Relaxed structures from a DFT study of interstitial W at the 1/2⟨111⟩ screw dislocation in W (Im-3m)

They can include metastable forms and reference structures, such as a clean host or a free molecule. Learned potentials proposed many of the starting structures, and made any amorphous part.

The defect in the dipole's cell (W694), relaxed in PBEsol with the first 486 atoms held:
694
Lattice="27.0911 -24.573 1.3645 27.0911 24.573 -1.3645 0 0 8.1959" pbc="T T T"
W 27.739 21.22 -1.048
W 14.846 12.286 -0.56
W 38.057 12.286 -0.622
W 18.725 10.058 -0.394
W 18.725 14.513 -0.394
W 34.188 14.516 -0.444
W 18.73 5.598 -0.292
W 22.596 7.825 -0.271
W 26.46 10.053 -0.285
W 22.595 12.285 -0.315
W 30.324 12.285 -0.341
W 26.46 14.517 -0.285
W 22.596 16.746 -0.27
W 30.321 16.75 -0.297
W 26.457 5.587 -0.202
W 26.457 18.983 -0.201
W 30.312 21.222 -0.164
W 18.73 1.13 -0.056
W 9.648 3.382 -0.082
W 22.593 3.359 -0.137
W 26.447 1.117 -0.048
W 26.448 23.455 -0.047
W 9.663 7.834 0.073
W 18.719 -3.354 0.215
W 14.889 -1.138 0.218
W 13.558 5.616 0.33
W 13.552 10.061 0.293
W 4.501 -1.111 0.377
W 50.966 -1.122 0.412
W 36.767 14.515 0.355
W 14.84 -5.6 0.491
W 8.349 1.134 0.536
W 17.436 7.83 0.506
W 17.432 12.285 0.46
W 32.9 12.285 0.502
W 32.897 16.749 0.546
W 4.494 3.365 0.618
W 21.306 10.056 0.584
W 29.036 10.053 0.603
W 25.172 12.285 0.616
W 21.306 14.514 0.584
W 29.035 14.518 0.603
W 13.577 1.143 0.677
W 17.444 3.369 0.681
W 21.307 5.595 0.679
W 25.172 7.822 0.658
W 25.172 16.748 0.659
W 21.307 18.976 0.68
W 29.031 18.985 0.689
W 10.966 -7.831 0.756
W 10.956 -3.378 0.835
W 25.167 3.355 0.781
W 25.166 21.217 0.783
W 21.302 1.125 0.865
W 8.365 5.604 0.854
W 7.092 -5.594 1.009
W 17.446 -1.116 1.026
W 25.157 -1.118 0.955
W 25.147 -18.984 1.107
W 25.147 -5.588 1.108
W 21.292 -3.351 1.072
W 12.257 3.415 1.137
W 12.257 7.837 1.137
W 32.874 -18.973 1.198
W 21.283 -16.751 1.203
W 29.008 -16.746 1.177
W 25.144 -14.517 1.191
W 21.28 -12.286 1.248
W 29.009 -12.286 1.222
W 25.144 -10.054 1.192
W 21.283 -7.821 1.204
W 29.009 -7.825 1.177
W 49.684 -3.36 1.23
W 7.067 -1.116 1.246
W 32.879 -14.514 1.3
W 32.879 -10.059 1.301
W 17.422 -5.593 1.263
W 16.141 10.059 1.327
W 35.477 12.286 1.317
W 16.141 14.512 1.328
W 17.416 -14.516 1.35
W 17.416 -10.056 1.35
W 13.556 -3.378 1.437
W 3.211 1.126 1.408
W 49.675 1.114 1.422
W 16.149 5.603 1.419
W 35.476 16.746 1.351
W 13.547 -12.287 1.528
W 36.758 -12.287 1.467
W 13.547 -7.831 1.515
W 20.017 7.828 1.501
W 23.884 10.054 1.53
W 31.611 10.053 1.461
W 20.015 12.285 1.454
W 27.748 12.285 1.518
W 23.884 14.516 1.531
W 31.611 14.518 1.461
W 20.017 16.743 1.502
W 10.935 1.141 1.594
W 7.069 3.37 1.591
W 23.882 5.591 1.617
W 27.747 7.82 1.56
W 27.747 16.75 1.561
W 23.882 18.98 1.618
W 31.605 18.983 1.552
W 16.163 1.133 1.737
W 20.019 3.365 1.655
W 27.739 21.22 1.684
W 9.673 -5.6 1.781
W 23.876 1.121 1.778
W 27.728 -23.452 1.859
W 20.012 -1.111 1.896
W 10.956 5.617 1.943
W 23.865 -21.221 1.955
W 27.721 -18.98 2.021
W 27.722 -5.591 2.021
W 23.865 -3.352 1.955
W 23.857 -16.751 2.078
W 31.587 -16.744 2.137
W 27.72 -14.516 2.108
W 23.856 -12.286 2.12
W 27.72 -10.055 2.108
W 23.857 -7.821 2.079
W 19.999 -5.588 2.088
W 5.793 -3.355 2.058
W 16.145 -3.365 2.138
W 9.624 -1.138 2.056
W 38.057 12.286 2.11
W 19.993 -14.518 2.177
W 31.589 -12.286 2.185
W 19.993 -10.054 2.177
W 1.929 -1.114 2.218
W 14.85 7.834 2.201
W 14.846 12.286 2.172
W 35.463 -14.513 2.311
W 16.127 -12.286 2.321
W 16.128 -7.826 2.288
W 5.783 1.13 2.329
W 52.247 1.117 2.321
W 18.725 10.058 2.338
W 18.725 14.513 2.338
W 34.188 14.516 2.288
W 14.865 3.382 2.354
W 18.73 5.598 2.44
W 26.46 10.053 2.447
W 22.595 12.285 2.417
W 30.324 12.285 2.391
W 26.46 14.517 2.447
W 30.321 16.75 2.435
W 39.348 -12.287 2.501
W 12.256 -10.059 2.502
W 12.257 -5.603 2.502
W 12.258 -1.144 2.499
W 26.457 5.587 2.53
W 22.596 7.825 2.461
W 22.596 16.746 2.462
W 26.457 18.983 2.531
W 9.648 3.382 2.65
W 22.593 3.359 2.595
W 30.312 21.222 2.568
W 18.73 1.13 2.676
W 26.447 1.117 2.684
W 26.448 23.455 2.685
W 22.584 -1.114 2.787
W 9.663 7.834 2.805
W 26.437 -21.217 2.856
W 8.368 -3.366 2.867
W 18.719 -3.354 2.947
W 26.438 -3.355 2.857
W 22.573 -18.986 2.95
W 30.297 -18.976 2.959
W 26.432 -16.749 2.979
W 22.568 -14.518 3.035
W 26.432 -12.285 3.023
W 22.568 -10.053 3.035
W 26.432 -7.823 2.98
W 22.573 -5.587 2.95
W 14.889 -1.138 2.95
W 13.552 10.061 3.025
W 34.168 -16.743 3.132
W 30.298 -14.515 3.054
W 18.704 -12.286 3.137
W 30.298 -10.057 3.055
W 18.707 -7.823 3.093
W 4.501 -1.111 3.109
W 50.966 -1.122 3.144
W 13.558 5.616 3.062
W 36.767 14.515 3.087
W 34.172 -12.286 3.178
W 14.84 -5.6 3.223
W 17.436 7.83 3.238
W 17.432 12.285 3.192
W 32.9 12.285 3.234
W 38.052 -14.512 3.345
W 14.837 -10.058 3.283
W 8.349 1.134 3.268
W 21.306 10.056 3.316
W 29.036 10.053 3.335
W 25.172 12.285 3.348
W 21.306 14.514 3.316
W 29.035 14.518 3.335
W 32.897 16.749 3.278
W 13.577 1.143 3.409
W 4.494 3.365 3.35
W 17.444 3.369 3.413
W 21.307 5.595 3.411
W 25.172 7.822 3.39
W 25.172 16.748 3.391
W 21.307 18.976 3.412
W 29.031 18.985 3.421
W 10.966 -7.831 3.488
W 25.167 3.355 3.513
W 25.166 21.217 3.515
W 10.956 -3.378 3.567
W 21.302 1.125 3.597
W 8.365 5.604 3.586
W 7.092 -5.594 3.741
W 25.157 -1.118 3.687
W 29.011 -21.213 3.774
W 25.147 -18.984 3.839
W 25.147 -5.588 3.84
W 21.292 -3.351 3.804
W 17.446 -1.116 3.758
W 32.874 -18.973 3.93
W 21.283 -16.751 3.935
W 29.008 -16.746 3.909
W 25.144 -14.517 3.923
W 25.144 -10.054 3.924
W 21.283 -7.821 3.936
W 29.009 -7.825 3.909
W 12.257 3.415 3.869
W 12.257 7.837 3.869
W 32.879 -14.514 4.032
W 21.28 -12.286 3.98
W 29.009 -12.286 3.954
W 32.879 -10.059 4.033
W 17.422 -5.593 3.995
W 49.684 -3.36 3.962
W 7.067 -1.116 3.978
W 35.477 12.286 4.049
W 17.416 -14.516 4.082
W 17.416 -10.056 4.082
W 3.211 1.126 4.14
W 16.141 10.059 4.059
W 16.141 14.512 4.06
W 35.476 16.746 4.083
W 36.758 -12.287 4.199
W 13.547 -7.831 4.247
W 13.556 -3.378 4.169
W 49.675 1.114 4.154
W 16.149 5.603 4.151
W 20.017 7.828 4.233
W 31.611 10.053 4.193
W 20.015 12.285 4.186
W 31.611 14.518 4.193
W 20.017 16.743 4.234
W 13.547 -12.287 4.26
W 10.935 1.141 4.326
W 7.069 3.37 4.323
W 23.882 5.591 4.349
W 27.747 7.82 4.292
W 23.884 10.054 4.262
W 27.748 12.285 4.25
W 23.884 14.516 4.263
W 27.747 16.75 4.293
W 31.605 18.983 4.283
W 20.019 3.365 4.387
W 23.882 18.98 4.35
W 27.739 21.22 4.416
W 9.673 -5.6 4.513
W 16.163 1.133 4.469
W 23.876 1.121 4.51
W 27.728 -23.452 4.591
W 20.012 -1.111 4.628
W 23.865 -21.221 4.687
W 23.865 -3.352 4.687
W 10.956 5.617 4.675
W 27.721 -18.98 4.753
W 23.857 -16.751 4.81
W 27.72 -14.516 4.84
W 27.72 -10.055 4.84
W 23.857 -7.821 4.811
W 19.999 -5.588 4.82
W 27.722 -5.591 4.753
W 5.793 -3.355 4.79
W 9.624 -1.138 4.788
W 38.057 12.286 4.842
W 31.587 -16.744 4.869
W 19.993 -14.518 4.909
W 23.856 -12.286 4.852
W 31.589 -12.286 4.917
W 19.993 -10.054 4.909
W 16.145 -3.365 4.87
W 14.85 7.834 4.933
W 14.846 12.286 4.904
W 35.463 -14.513 5.043
W 16.128 -7.827 5.02
W 1.929 -1.114 4.95
W 34.188 14.516 5.02
W 16.127 -12.286 5.053
W 5.783 1.13 5.061
W 52.247 1.117 5.053
W 14.865 3.382 5.086
W 18.725 10.058 5.07
W 22.595 12.285 5.149
W 30.324 12.285 5.123
W 18.725 14.513 5.07
W 39.348 -12.287 5.233
W 12.256 -10.059 5.234
W 12.257 -5.603 5.234
W 12.258 -1.144 5.231
W 18.73 5.598 5.172
W 22.596 7.825 5.193
W 26.46 10.053 5.179
W 26.46 14.517 5.179
W 22.596 16.746 5.194
W 30.321 16.75 5.167
W 22.593 3.359 5.327
W 26.457 5.587 5.262
W 26.457 18.983 5.263
W 30.312 21.222 5.3
W 18.73 1.13 5.408
W 26.447 1.117 5.416
W 9.648 3.382 5.382
W 26.448 23.455 5.417
W 22.584 -1.114 5.519
W 9.663 7.834 5.537
W 26.437 -21.217 5.588
W 8.368 -3.366 5.599
W 26.438 -3.355 5.589
W 22.573 -18.986 5.682
W 30.297 -18.976 5.691
W 26.432 -16.749 5.711
W 26.432 -7.823 5.712
W 22.573 -5.587 5.682
W 18.719 -3.354 5.679
W 14.889 -1.138 5.682
W 22.568 -14.518 5.767
W 30.298 -14.515 5.786
W 26.432 -12.285 5.755
W 22.568 -10.053 5.767
W 30.298 -10.057 5.786
W 18.707 -7.823 5.825
W 4.501 -1.111 5.841
W 13.558 5.616 5.794
W 13.552 10.061 5.757
W 36.767 14.515 5.819
W 34.168 -16.743 5.864
W 18.704 -12.286 5.869
W 34.172 -12.286 5.91
W 50.966 -1.122 5.876
W 17.432 12.285 5.924
W 14.837 -10.058 6.015
W 14.84 -5.6 5.955
W 8.349 1.134 6
W 17.436 7.83 5.97
W 21.306 10.056 6.048
W 32.9 12.285 5.966
W 21.306 14.514 6.048
W 32.897 16.749 6.01
W 38.052 -14.512 6.077
W 13.577 1.143 6.141
W 4.494 3.365 6.082
W 17.444 3.369 6.145
W 21.307 5.595 6.143
W 25.172 7.822 6.122
W 29.036 10.053 6.067
W 25.172 12.285 6.08
W 29.035 14.518 6.067
W 25.172 16.748 6.123
W 21.307 18.976 6.144
W 10.966 -7.831 6.22
W 25.167 3.355 6.245
W 29.031 18.985 6.153
W 25.166 21.217 6.247
W 10.956 -3.378 6.299
W 21.302 1.125 6.329
W 8.365 5.604 6.318
W 25.157 -1.118 6.419
W 29.011 -21.213 6.506
W 7.092 -5.594 6.473
W 21.292 -3.351 6.536
W 17.446 -1.116 6.49
W 25.147 -18.984 6.571
W 29.008 -16.746 6.641
W 29.009 -7.825 6.641
W 25.147 -5.588 6.572
W 12.257 3.415 6.601
W 12.257 7.837 6.601
W 32.874 -18.973 6.662
W 21.283 -16.751 6.667
W 25.144 -14.517 6.655
W 21.28 -12.286 6.712
W 29.009 -12.286 6.686
W 25.144 -10.054 6.655
W 21.283 -7.821 6.668
W 17.422 -5.593 6.727
W 49.684 -3.36 6.693
W 7.067 -1.116 6.71
W 17.416 -14.516 6.814
W 32.879 -14.514 6.764
W 17.416 -10.056 6.814
W 32.879 -10.059 6.765
W 16.141 10.059 6.791
W 35.477 12.286 6.781
W 16.141 14.512 6.792
W 35.476 16.746 6.815
W 36.758 -12.287 6.931
W 13.556 -3.378 6.901
W 3.211 1.126 6.872
W 49.675 1.114 6.886
W 16.149 5.603 6.883
W 31.611 10.053 6.925
W 20.015 12.285 6.918
W 31.611 14.518 6.926
W 13.547 -12.287 6.992
W 13.547 -7.831 6.979
W 20.017 7.828 6.965
W 27.747 7.82 7.024
W 23.884 10.054 6.994
W 27.748 12.285 6.982
W 23.884 14.516 6.995
W 20.017 16.743 6.966
W 27.747 16.75 7.025
W 31.605 18.983 7.016
W 10.935 1.141 7.058
W 7.069 3.37 7.055
W 20.019 3.365 7.119
W 23.882 5.591 7.081
W 23.882 18.98 7.082
W 9.673 -5.6 7.245
W 16.163 1.133 7.201
W 23.876 1.121 7.242
W 27.728 -23.452 7.323
W 23.865 -21.221 7.419
W 23.865 -3.352 7.419
W 20.012 -1.111 7.36
W 10.956 5.617 7.407
W 27.721 -18.98 7.485
W 23.857 -16.751 7.542
W 23.857 -7.821 7.543
W 27.722 -5.591 7.485
W 5.793 -3.355 7.522
W 9.624 -1.138 7.52
W 31.587 -16.744 7.601
W 19.993 -14.518 7.641
W 27.72 -14.516 7.572
W 23.856 -12.286 7.584
W 31.589 -12.286 7.649
W 19.993 -10.054 7.641
W 27.72 -10.055 7.572
W 19.999 -5.588 7.552
W 16.145 -3.365 7.602
W 1.929 -1.114 7.682
W 14.85 7.834 7.665
W 35.463 -14.513 7.775
W 16.127 -12.286 7.785
W 16.128 -7.827 7.752
W 5.783 1.13 7.793
W 52.247 1.117 7.785
W 14.865 3.382 7.819
W 39.348 -12.287 7.966
W 12.256 -10.059 7.966
W 12.257 -5.603 7.966
W 12.258 -1.144 7.963
W 26.437 -21.217 8.32
W 8.368 -3.366 8.331
W 26.438 -3.355 8.321
W 22.584 -1.114 8.251
W 22.573 -18.986 8.414
W 30.297 -18.976 8.423
W 26.432 -16.749 8.443
W 26.432 -7.823 8.444
W 22.573 -5.587 8.414
W 22.568 -14.518 8.499
W 30.298 -14.515 8.518
W 26.432 -12.285 8.487
W 22.568 -10.053 8.499
W 30.298 -10.057 8.519
W 34.168 -16.743 8.596
W 18.704 -12.286 8.601
W 34.172 -12.286 8.642
W 18.707 -7.823 8.557
W 14.837 -10.058 8.748
W 38.052 -14.512 8.809
W 29.011 -21.213 9.238
W 34.188 10.062 -0.449
W 30.316 7.827 -0.298
W 30.289 3.358 -0.161
W 40.748 3.477 -0.086
W 44.538 5.608 -0.137
W 30.29 -1.134 0.063
W 40.641 7.843 0.114
W 34.158 -3.38 0.298
W 47.114 -3.368 0.286
W 43.259 -1.136 0.346
W 36.768 10.063 0.344
W 38.041 -1.384 0.383
W 36.763 5.611 0.378
W 47.118 1.109 0.515
W 36.495 1.278 0.511
W 39.661 1.302 0.541
W 32.891 7.836 0.54
W 38.055 -10.073 0.627
W 38.052 -5.659 0.635
W 32.843 3.38 0.692
W 43.289 3.382 0.708
W 29.021 5.591 0.689
W 47.102 5.593 0.71
W 41.95 -7.847 0.849
W 29.006 1.112 0.861
W 43.229 7.839 0.896
W 41.965 -3.38 1.016
W 32.863 -1.139 1.011
W 45.825 -5.603 1.077
W 29.007 -3.364 1.058
W 39.353 5.617 1.07
W 39.348 10.064 1.123
W 32.867 -5.607 1.236
W 45.831 -1.137 1.295
W 35.476 7.838 1.334
W 36.739 -3.454 1.418
W 36.754 -7.857 1.473
W 42.058 1.145 1.505
W 35.399 3.423 1.5
W 45.836 3.357 1.555
W 31.588 5.604 1.552
W 40.647 -10.071 1.667
W 40.671 -5.647 1.73
W 27.731 3.353 1.685
W 31.556 1.111 1.758
W 41.957 5.628 1.794
W 44.531 -7.834 1.876
W 27.724 -1.124 1.868
W 41.93 10.062 1.906
W 31.581 -3.369 2.017
W 44.538 -3.373 2.047
W 35.475 -1.126 2.017
W 40.64 -1.126 2.041
W 38.085 0.352 2.049
W 38.057 3.343 2.091
W 38.059 7.836 2.093
W 31.584 -7.832 2.15
W 48.398 -1.129 2.226
W 35.463 -10.069 2.323
W 35.444 -5.639 2.281
W 34.188 10.061 2.282
W 44.573 1.111 2.358
W 48.393 3.352 2.429
W 34.163 5.624 2.369
W 30.315 7.827 2.434
W 39.357 -7.862 2.528
W 39.383 -3.491 2.578
W 34.087 1.136 2.627
W 30.291 3.357 2.57
W 44.534 5.606 2.594
W 40.716 3.417 2.662
W 43.249 -5.61 2.799
W 30.291 -1.132 2.794
W 40.642 7.84 2.845
W 30.293 -5.598 2.974
W 34.151 -3.381 3.024
W 47.114 -3.368 3.018
W 18.715 -16.744 3.081
W 43.258 -1.143 3.073
W 36.767 5.612 3.105
W 36.768 10.063 3.075
W 34.162 -7.845 3.159
W 47.117 1.109 3.247
W 32.892 7.835 3.272
W 38.054 -10.074 3.359
W 38.058 -5.67 3.372
W 32.842 3.374 3.431
W 43.279 3.383 3.444
W 29.021 5.592 3.421
W 47.101 5.593 3.442
W 38.05 -1.502 3.534
W 41.95 -7.847 3.582
W 29.006 1.112 3.592
W 36.506 1.24 3.631
W 43.229 7.839 3.628
W 41.96 -3.385 3.744
W 32.864 -1.135 3.738
W 39.59 1.256 3.688
W 45.825 -5.603 3.808
W 29.007 -3.363 3.789
W 39.356 5.609 3.796
W 39.349 10.063 3.854
W 32.864 -5.608 3.967
W 45.832 -1.138 4.027
W 35.477 7.84 4.065
W 36.754 -7.863 4.204
W 36.701 -3.519 4.167
W 42.071 1.137 4.242
W 35.393 3.445 4.239
W 45.835 3.358 4.286
W 31.587 5.603 4.282
W 40.647 -10.071 4.399
W 27.73 3.353 4.417
W 40.665 -5.639 4.461
W 31.564 1.112 4.485
W 41.955 5.62 4.52
W 44.532 -7.835 4.608
W 27.724 -1.124 4.6
W 41.93 10.063 4.637
W 31.576 -3.372 4.748
W 44.543 -3.376 4.777
W 35.418 -1.171 4.755
W 40.704 -1.16 4.78
W 38.051 3.409 4.832
W 38.059 7.842 4.822
W 31.583 -7.833 4.882
W 35.439 -5.656 5.02
W 48.399 -1.129 4.958
W 34.188 10.061 5.014
W 35.462 -10.071 5.056
W 44.576 1.115 5.089
W 34.158 5.628 5.101
W 48.393 3.352 5.162
W 30.315 7.827 5.166
W 39.356 -7.858 5.262
W 39.389 -3.46 5.344
W 30.292 3.357 5.303
W 44.534 5.605 5.327
W 34.091 1.118 5.386
W 40.702 3.425 5.417
W 43.247 -5.61 5.531
W 30.292 -1.132 5.525
W 40.642 7.84 5.575
W 30.293 -5.599 5.707
W 18.715 -16.743 5.812
W 34.141 -3.391 5.763
W 47.114 -3.368 5.751
W 43.274 -1.144 5.808
W 36.762 5.627 5.84
W 36.768 10.063 5.808
W 34.162 -7.849 5.895
W 47.12 1.11 5.982
W 32.89 7.836 6.006
W 38.054 -10.072 6.091
W 38.055 -5.654 6.103
W 38.049 -1.22 6.051
W 36.685 1.152 6.171
W 39.431 1.161 6.217
W 32.85 3.373 6.159
W 43.275 3.377 6.173
W 29.022 5.591 6.153
W 47.101 5.593 6.174
W 41.95 -7.848 6.312
W 29.004 1.113 6.322
W 43.232 7.842 6.356
W 45.825 -5.603 6.54
W 29.007 -3.363 6.521
W 41.973 -3.394 6.478
W 32.848 -1.143 6.471
W 39.358 5.63 6.528
W 39.349 10.064 6.585
W 32.867 -5.608 6.702
W 45.83 -1.135 6.76
W 35.476 7.837 6.799
W 36.755 -7.857 6.936
W 36.724 -3.449 6.861
W 42.039 1.125 6.938
W 35.422 3.423 6.933
W 45.833 3.357 7.017
W 31.59 5.602 7.014
W 40.647 -10.071 7.131
W 27.73 3.353 7.149
W 40.668 -5.648 7.196
W 31.546 1.114 7.219
W 44.532 -7.835 7.34
W 27.724 -1.124 7.332
W 41.969 5.639 7.252
W 41.93 10.064 7.37
W 31.576 -3.372 7.483
W 44.543 -3.375 7.512
W 35.411 -1.151 7.471
W 40.701 -1.162 7.498
W 38.067 3.415 7.548
W 31.583 -7.832 7.615
W 38.059 7.842 7.557
W 48.399 -1.129 7.691
W 35.462 -10.069 7.788
W 35.45 -5.633 7.752
W 44.564 1.113 7.824
W 34.167 5.617 7.835
W 48.393 3.352 7.894
W 39.356 -7.86 7.994
W 39.39 -3.485 8.039
W 34.047 1.132 8.08
W 43.251 -5.61 8.263
W 30.294 -5.599 8.44
W 18.716 -16.743 8.544
W 34.163 -7.845 8.624
